Relaxed structures: amorphous Hf62La38 oxynitride with 22% N

A learned potential made each cell by melting and quenching, and DFT then relaxed it at 0 K.

A cell of the glass, with its volume free (Hf24La14N14O48), relaxed in r2SCAN+rVV10:
100
Lattice="11.2852 0 0 0 11.2852 0 0 0 11.2852" pbc="T T T"
N 0.63 8.425 0.066
O 4.978 2.662 0.299
La 1.256 4.126 0.347
O 3.748 5.153 0.51
O 9.971 6.179 0.574
O 6.702 10.185 1.032
La 6.774 1.343 1.111
O 11.134 2.615 1.43
O 8.508 3.047 1.45
Hf 8.886 10.065 1.359
O 9.4 0.664 1.615
La 8.061 5.43 1.603
Hf 11.089 7.362 1.739
N 1.482 6.236 1.805
Hf 6.031 8.404 1.803
O 1.609 10.652 1.836
O 3.922 8.578 1.857
O 8.004 8.004 2.211
O 5.869 6.436 2.336
N 10.473 9.308 2.427
La 3.015 1.085 2.519
La 4.66 4.474 2.541
O 5.217 1.145 2.85
Hf 9.838 2.189 2.938
O 2.527 3.936 3.269
O 8.061 10.33 3.266
O 10.126 6.851 3.545
Hf 0.647 10.143 3.551
O 11.225 0.823 3.836
Hf 1.926 5.962 3.778
Hf 3.582 8.607 3.784
O 5.654 8.708 3.892
N 7.191 4.823 3.956
O 1.57 8.088 4.007
Hf 9.023 8.713 4.071
O 10.457 3.575 4.211
N 2.828 10.495 4.177
O 8.207 1.74 4.316
N 3.879 6.42 4.461
Hf 6.347 6.65 4.509
La 6.259 11.127 4.661
O 10.69 9.547 5.135
La 1.201 2.972 5.194
O 3.427 1.806 5.306
Hf 7.194 3.283 5.343
O 0.924 5.396 5.372
N 8.046 7.375 5.357
La 9.731 5.514 5.481
O 8.068 9.984 5.809
La 9.786 0.374 5.854
O 5.352 4.245 6.051
Hf 2.862 11.26 6.105
O 6.141 1.724 6.305
O 0.992 0.733 6.395
O 5.675 7.163 6.467
O 4.862 10.412 6.52
Hf 4.135 5.858 6.59
N 8.492 3.731 6.739
La 0.778 8.259 6.677
Hf 4.367 2.615 6.945
O 2.918 4.087 7.001
Hf 7.277 8.449 7.068
O 0.261 3.469 7.338
O 2.469 6.693 7.349
O 2.476 9.631 7.295
O 10.983 6.259 7.63
Hf 1.331 5.146 8.025
N 3.422 0.931 8.082
N 9.759 1.139 8.13
Hf 9.685 3.213 8.34
O 10.741 9.237 8.361
O 7.802 10.146 8.387
N 8.008 7.213 8.517
Hf 4.156 10.068 8.474
La 7.141 1.36 8.562
La 1.062 1.557 8.735
O 5.645 8.672 8.696
O 5.275 2.835 8.844
O 4.71 5.736 8.752
Hf 9.623 10.639 9.301
Hf 6.337 6.755 9.48
La 10.241 7.253 9.723
O 2.86 3.333 9.82
O 8.371 2.965 9.859
O 1.31 5.849 9.879
N 5.42 11.249 9.878
N 11.052 3.148 9.991
Hf 4.016 1.465 10.054
O 2.907 9.604 10.072
Hf 6.858 9.794 10.226
Hf 4.71 4.301 10.259
O 11.14 0.197 10.473
N 8.249 0.345 10.619
O 6.491 5.221 10.808
O 8.915 9.112 10.757
O 6.093 7.975 11.092
Hf 9.747 2.011 11.168
La 2.738 7.335 11.202
Hf 1.363 10.317 11.202
O 2.535 0.917 11.254

A cell of the glass, with its volume free (Hf23La15N13O49), relaxed in r2SCAN+rVV10:
100
Lattice="11.256 0 0 0 11.256 0 0 0 11.256" pbc="T T T"
Hf 8.247 4.672 0.376
O 3.982 2.827 0.517
O 4.824 6.142 0.48
La 10.655 10.643 0.472
O 0.175 7.739 0.577
O 4.683 9.922 0.693
O 8.274 11.055 0.699
N 1.26 3.86 0.773
Hf 4.642 0.616 0.869
Hf 10.871 2.608 0.936
Hf 7.698 1.744 1.047
Hf 9.188 7.617 1.101
Hf 5.189 4.288 1.199
O 7.337 8.694 1.253
O 7.727 6.213 1.606
O 2.815 7.719 1.665
O 1.341 9.936 1.65
O 9.943 4.201 1.916
N 6.971 3.523 1.963
O 9.421 1.459 2.146
N 0.814 1.464 2.208
Hf 2.525 2.845 2.203
La 5.125 7.875 2.169
O 6.431 0.695 2.333
O 9.645 9.32 2.301
Hf 0.968 7.918 2.489
N 3.609 1.066 2.643
Hf 7.758 10.239 2.565
N 10.361 6.715 2.931
N 4.25 4.124 2.986
Hf 2.03 11.137 3.161
Hf 0.115 4.885 3.322
O 1.652 6.237 3.529
O 6.095 9.559 3.456
La 8.285 5.269 3.57
O 1.806 3.667 3.97
La 5.95 2.451 4.055
O 0.606 9.045 4.147
O 3.242 9.717 4.11
La 10.339 1.241 4.275
Hf 3.296 5.338 4.31
O 7.677 7.321 4.292
O 4.62 6.806 4.362
O 8.645 10.583 4.47
La 9.627 8.413 4.805
O 1.341 0.602 4.942
Hf 4.998 10.166 4.98
N 10.473 4.2 5.083
O 8.312 2.008 5.154
O 6.971 4.268 5.416
O 5.794 0.638 5.485
La 6.348 6.53 6.039
O 3.598 4.525 6.119
La 1.774 9.047 6.082
La 2.053 2.544 6.25
Hf 8.716 3.638 6.342
O 6.101 9.031 6.274
O 8.93 5.917 6.442
O 1.587 6.562 6.415
La 7.807 0.124 6.673
O 3.79 10.237 6.666
Hf 11.143 5.377 6.953
N 10.758 9.741 6.952
O 10.448 1.711 7.057
O 4.511 6.946 7.645
O 7.804 2.307 7.813
Hf 2.842 5.645 7.799
O 1.808 0.791 7.939
O 4.046 2.07 7.923
N 1.336 4.219 7.987
Hf 4.986 8.887 7.995
Hf 11.181 0.095 8.081
N 9.687 4.218 8.199
O 8.274 8.195 8.294
Hf 3.68 0.167 8.45
O 6.746 5.588 8.388
N 10.794 6.865 8.378
O 5.733 10.798 8.525
Hf 8.717 6.117 8.606
Hf 10.173 8.721 8.746
O 3.239 9.405 8.825
O 9.239 0.165 8.932
La 5.919 2.86 9.02
Hf 9.547 2.362 9.063
O 4.105 4.532 9.134
O 2.524 6.667 9.595
O 0.394 10.004 9.647
Hf 5.246 6.111 9.742
O 5.649 8.106 9.752
La 2.294 2.786 9.919
O 0.023 1.796 10.208
La 7.188 9.864 10.343
O 3.354 0.58 10.419
La 0.47 5.861 10.495
O 6.437 4.547 10.667
N 9.239 6.125 10.655
O 9.361 8.944 10.691
O 6.196 1.304 10.912
N 8.887 2.811 10.94
La 2.572 8.899 10.948

A cell of the glass, with its volume free (Hf24La14N14O48), relaxed in r2SCAN+rVV10:
100
Lattice="11.2008 0 0 0 11.2008 0 0 0 11.2008" pbc="T T T"
O 0.037 3.769 0.105
N 10.922 0.532 0.368
O 8.451 3.054 0.414
O 3.159 1.631 0.577
La 4.15 6.543 0.64
N 2.452 9.887 0.562
Hf 4.302 3.314 1.059
O 1.941 6.652 1.149
La 6.684 9.005 1.249
Hf 7.069 1.831 1.321
O 5.803 4.799 1.344
Hf 9.586 10.353 1.281
La 1.139 2.158 1.532
Hf 1.297 8.508 1.596
Hf 3.95 11.125 1.725
O 8.852 8.52 1.813
La 9.616 4.572 1.89
N 7.954 0.12 2.129
O 5.183 1.683 2.156
O 10.927 6.524 2.436
O 5.575 7.206 2.471
O 3.056 3.703 2.603
O 11.057 9.545 2.652
O 7.436 3.195 2.791
N 5.294 10.006 2.919
O 8.282 6.175 2.996
O 2.74 8.604 3.037
O 2.538 0.582 3.132
O 0.152 3.505 3.14
Hf 6.496 5.53 3.191
Hf 9.695 7.744 3.512
La 1.557 5.534 3.685
Hf 4.7 8.322 4.112
Hf 6.995 10.731 4.131
O 3.707 6.418 4.285
O 5.628 4.064 4.482
La 3.608 2.116 4.58
O 8.511 9.254 4.555
O 0.269 7.82 4.676
Hf 7.191 2.623 4.803
La 1.576 9.787 4.772
O 5.787 1.041 4.937
La 10.558 2.206 4.928
O 8.883 3.735 4.88
O 8.393 0.938 5.044
O 6.236 6.701 4.978
O 9.162 6.802 5.421
N 6.099 9.384 5.476
O 2.974 4.279 5.675
Hf 4.633 5.402 5.674
O 3.535 8.777 5.755
O 0.097 0.06 5.912
O 1.512 2.237 5.851
O 0.302 5.278 5.858
Hf 7.67 8.072 6.157
O 3.085 0.164 6.349
Hf 10.95 7.206 6.574
O 7.021 3.215 6.696
Hf 4.786 10.306 6.767
Hf 1.36 3.973 7.017
La 8.882 4.77 6.976
O 1.208 8.451 7.134
La 9.276 10.861 7.106
O 9.556 8.571 7.207
O 10.586 3.098 7.333
Hf 1.367 0.739 7.421
N 4.619 6.385 7.462
O 7.513 6.658 7.728
Hf 2.907 7.603 7.752
O 4.669 3.246 8.035
O 5.478 0.555 8.182
N 2.161 5.494 8.2
N 7.181 9.209 8.156
N 4.4 9.009 8.257
O 10.501 6.291 8.436
O 1.767 2.446 8.482
Hf 6.65 2.403 8.487
N 11.008 0.133 8.676
Hf 5.891 7.517 8.671
N 8.061 0.963 8.851
Hf 4.032 4.869 8.908
O 8.018 3.838 9.056
O 2.454 10.864 9.129
Hf 6.845 10.672 9.509
La 3.753 1.626 9.564
La 9.161 7.805 9.606
La 10.025 2.214 9.733
O 5.716 5.713 9.834
O 2.844 7.576 9.829
Hf 3.786 9.511 10.188
La 1.021 5.652 10.332
Hf 0.719 10.499 10.309
O 5.445 8.151 10.609
N 5.914 2.661 10.669
Hf 7.156 4.527 10.73
N 3.309 4.433 10.803
O 8.316 9.911 10.797
O 11.107 8.776 11.015
O 8.496 5.974 11.067
N 5.186 10.786 11.064

A cell of the glass, with its volume free (Hf23La15N13O49), relaxed in r2SCAN+rVV10:
100
Lattice="11.2361 0 0 0 11.2361 0 0 0 11.2361" pbc="T T T"
Hf 8.805 10.681 0.015
O 7.008 2.019 0.143
Hf 10.18 5 0.106
O 0.791 6.005 0.112
La 6.287 4.233 0.329
O 8.065 8.654 0.775
O 10.582 10.097 0.969
N 5.005 8.937 1.082
La 10.376 7.803 1.195
O 2.477 7.721 1.479
La 5.79 0.724 1.744
Hf 4.32 6.817 1.686
O 4.573 2.987 1.761
O 9.377 5.274 1.947
N 6.393 6.377 1.898
O 1.747 10.895 1.855
N 8.437 0.269 2.122
O 1.342 4.048 2.126
La 9.083 2.556 2.228
Hf 6.624 8.419 2.298
La 2.387 1.96 2.366
O 7.16 3.82 2.562
Hf 0.019 10.79 2.843
O 0.283 7 3.044
N 3.72 5.492 3.234
O 3.888 0.447 3.372
N 11.166 1.472 3.385
Hf 1.64 5.548 3.357
Hf 7.731 5.738 3.386
La 3.181 9.47 3.354
O 6.274 10.27 3.396
O 9.893 9.461 3.508
Hf 5.149 3.807 3.567
O 4.857 7.889 3.583
Hf 8.174 10.462 3.898
N 7.84 7.906 3.96
O 6.153 2.214 4.397
O 1.061 10.045 4.448
O 3.502 3.001 4.665
N 6.18 5.204 4.75
O 9.391 3.317 4.781
Hf 4.451 6.505 4.99
La 10.936 8.028 5.003
O 8.655 0.649 5.216
Hf 10.452 1.658 5.246
O 2.525 7.414 5.214
N 1.141 5.077 5.294
O 8.993 5.985 5.35
La 4.748 0.826 5.47
O 3.862 9.862 5.944
Hf 7.69 7.621 6.049
Hf 10.483 4.76 6.1
La 7.394 3.218 6.19
O 6.993 9.694 6.348
O 0.421 2.875 6.387
Hf 2.419 3.497 6.352
O 5.585 7.428 6.517
O 3.517 5.265 6.631
O 9.419 8.663 6.626
La 1.716 10.537 6.805
O 10.785 0.411 6.851
O 3.075 1.588 6.884
Hf 1.746 6.571 6.994
O 0.888 8.457 7.355
Hf 5.297 9.449 7.359
N 11.036 6.084 7.539
O 9.375 3.784 7.617
La 8.743 10.802 7.644
O 6.723 4.607 7.83
O 7.386 1.515 7.989
O 8.154 7.042 8.046
N 4.873 0.004 8.36
O 2.215 3.342 8.515
La 4.993 6.026 8.569
Hf 10.349 7.829 8.634
O 1.566 0.474 8.781
La 11.033 2.274 8.785
O 2.593 6.579 8.848
Hf 8.365 5.144 8.867
Hf 3.318 1.542 9.08
N 5.724 8.424 9.141
O 4.881 2.868 9.543
N 9.056 9.299 9.497
Hf 6.231 1.297 9.612
Hf 7.588 7.923 10.047
O 9.92 0.655 10.138
O 6.797 5.98 10.081
N 9.502 6.565 10.197
O 0.423 8.372 10.213
O 2.921 9.257 10.199
O 8.6 3.994 10.531
Hf 4.839 9.792 10.488
O 6.873 10.737 10.571
O 0.019 3.481 10.691
Hf 2.154 7.423 10.657
La 1.146 10.734 10.797
O 4.497 0.544 10.874
La 2.26 4.109 10.872
O 2.241 1.815 10.956
O 3.922 5.944 11.12

A cell of the glass, with its volume free (Hf24La14N14O48), relaxed in r2SCAN+rVV10:
100
Lattice="11.3111 0 0 0 11.3111 0 0 0 11.3111" pbc="T T T"
Hf 9.29 1.341 0.035
O 5.666 8.406 0.207
Hf 7.054 4.648 0.34
O 9.269 8.454 0.396
La 3.933 10.157 0.637
N 7.597 11.249 0.557
Hf 2.109 6.79 0.889
O 10.321 11.078 0.934
N 9.126 5.153 1.003
N 7.825 2.563 1.114
La 3.858 3.478 1.25
O 5.176 1.088 1.344
Hf 10.138 6.916 1.297
N 10.805 2.613 1.503
O 1.589 4.813 1.59
Hf 8.716 10.073 1.635
O 5.873 5.511 1.732
O 0.629 8.118 1.895
La 1.029 0.499 2.066
O 3.696 7.355 2.123
Hf 5.617 7.62 2.059
Hf 9.142 3.602 2.339
Hf 6.82 1.296 2.613
O 7.769 8.435 2.754
O 2.648 10.26 2.778
Hf 0.824 3.607 2.926
O 5.395 9.485 2.909
O 2.284 2.336 2.977
O 5.576 3.022 3.165
N 8.359 11.155 3.371
O 10.109 6.927 3.476
O 7.932 5.036 3.555
Hf 5.83 4.888 3.903
O 8.133 2.359 3.986
La 0.772 8.87 4.004
O 6.124 6.981 4.116
O 5.769 0.344 4.176
N 10.369 3.72 4.16
O 1.403 5.178 4.186
Hf 8.223 7.006 4.329
Hf 6.976 9.893 4.293
N 0.072 11.258 4.278
Hf 3.939 10.17 4.359
Hf 9.725 1.048 4.724
O 4.014 5.081 4.741
Hf 10.865 5.612 4.908
O 2.837 8.619 5.205
La 4.762 2.214 5.401
Hf 8.341 3.91 5.396
O 8.184 8.674 5.422
N 3.293 0.292 5.588
O 5.438 9.499 5.682
N 6.47 4.447 5.782
Hf 2.408 4.831 5.9
O 0.214 7.363 5.938
N 9.096 5.844 5.985
O 8.664 0.236 6.196
Hf 1.399 0.476 6.231
La 4.921 7.232 6.296
O 11.102 1.737 6.368
O 2.929 3.095 6.583
O 0.342 4.737 6.682
O 0.779 9.957 6.701
O 2.727 6.389 7.023
O 8.768 2.872 7.102
Hf 1.846 8.245 7.12
La 9.682 9.597 7.145
N 5.717 1.719 7.596
Hf 7.618 1.179 7.817
Hf 10.494 6.373 7.818
La 4.7 10.758 7.822
Hf 10.83 3.2 7.857
O 3.508 8.71 8.092
O 2.151 0.574 8.183
La 7.326 5.43 8.153
O 6.184 7.655 8.156
O 7.132 10.574 8.244
O 4.921 5.229 8.254
O 8.953 7.497 8.284
O 0.497 7.784 8.537
O 1.263 3.217 8.879
La 3.937 3.357 8.882
N 9.983 4.75 8.876
O 9.795 10.026 9.301
Hf 1.396 1.279 9.849
O 7.974 1.634 9.758
O 10.711 1.766 9.844
La 4.433 7.016 9.772
La 7.621 8.817 9.79
O 4.849 0.05 10.135
O 6.973 6.085 10.337
La 0.214 9.082 10.563
N 5.609 3.361 10.805
Hf 6.187 1.358 10.883
La 0.159 4.32 10.874
O 2.576 2.371 11
O 3.175 5.481 10.979
O 2.662 8.309 10.99
O 1.627 11.027 11.126
N 0.212 6.594 11.208

A cell of the glass, with its volume free (Hf24La14N14O48), relaxed in r2SCAN+rVV10:
100
Lattice="11.3944 0 0 0 11.3944 0 0 0 11.3944" pbc="T T T"
Hf 2.072 2.218 0.313
O 9.004 7.973 0.492
O 7.037 1.421 0.6
O 4.644 7.06 0.696
O 9.36 2.619 0.807
O 5.455 3.708 0.759
Hf 7.542 3.501 0.883
Hf 1.393 5.337 0.979
O 0.61 8.496 0.991
O 7.541 5.545 1.071
Hf 10.091 9.474 1.077
La 3.465 9.085 1.348
O 5.156 10.574 1.264
O 3.558 1.636 1.465
N 2.691 4.112 1.743
O 9.253 11.24 1.653
O 1.006 1.357 2.022
La 4.895 5.391 2.337
La 5.511 1.167 2.426
O 0.078 5.846 2.499
O 2.696 7.097 2.685
La 8.56 6.709 2.775
O 7.553 3.276 2.914
Hf 0.622 7.878 2.929
La 9.679 2.023 3
N 10.176 8.587 2.993
Hf 2.536 2.72 3.173
N 1.704 9.521 3.626
Hf 0.993 0.026 3.67
O 4.458 3.17 3.8
O 4.753 8.822 3.83
O 2.913 0.797 3.894
O 7.641 8.67 3.854
O 6.674 5.7 4.033
O 0.336 2.831 4.084
N 10.375 0.046 4.402
Hf 0.186 4.91 4.384
N 9.59 5.106 4.55
Hf 3.13 8.047 4.469
Hf 9.337 9.676 4.521
O 2.218 4.018 4.808
O 1.127 6.847 4.911
Hf 7.705 4.263 4.965
O 5.244 11.318 4.985
Hf 6.328 9.519 5.062
O 8.191 2.228 5.187
O 3.85 6.336 5.431
Hf 4.006 3.806 5.74
Hf 3.35 0.027 5.802
N 1.248 0.358 5.811
N 7.928 10.667 5.784
O 10.314 8.756 6.028
Hf 9.394 0.886 6.182
Hf 1.074 2.461 6.214
O 5.95 3.779 6.161
O 2.666 9.293 6.171
N 3.424 2.015 6.493
O 0.534 4.757 6.482
Hf 0.5 9.958 6.579
La 6.212 1.385 6.693
O 10.543 2.453 6.711
Hf 2.141 6.23 6.712
O 6.31 8.452 6.688
O 7.983 5.168 6.931
La 9.993 6.399 6.976
La 5.708 6.306 7.176
O 3.1 4.637 7.437
O 10.472 11.091 7.565
O 8.141 1.229 7.753
O 0.783 6.967 7.935
N 4.06 11.169 7.917
O 3.513 7.348 8.024
O 1.323 2.194 8.207
La 8.268 9.714 8.224
Hf 3.138 9.37 8.365
N 1.155 9.839 8.499
Hf 3.295 1.616 8.62
La 8.937 3.307 8.578
O 5.268 2.176 8.842
O 9.374 7.796 8.822
O 10.253 5.108 9.033
La 1.045 4.457 9.159
Hf 0.163 0.212 9.35
N 5.352 5.66 9.473
O 6.641 8.656 9.646
O 10.206 1.662 9.806
La 0.173 8.072 9.926
O 7.814 11.15 9.991
Hf 5.271 3.77 10.14
O 3.232 3.106 10.183
O 7.353 3.797 10.211
Hf 3.871 6.959 10.219
O 1.983 0.776 10.259
N 3.612 9.038 10.308
La 7.662 6.752 10.374
La 5.666 10.698 10.457
N 1.976 6.247 10.641
N 10.558 10.475 10.68
Hf 8.992 0.756 11.224
O 0.691 3.756 11.389
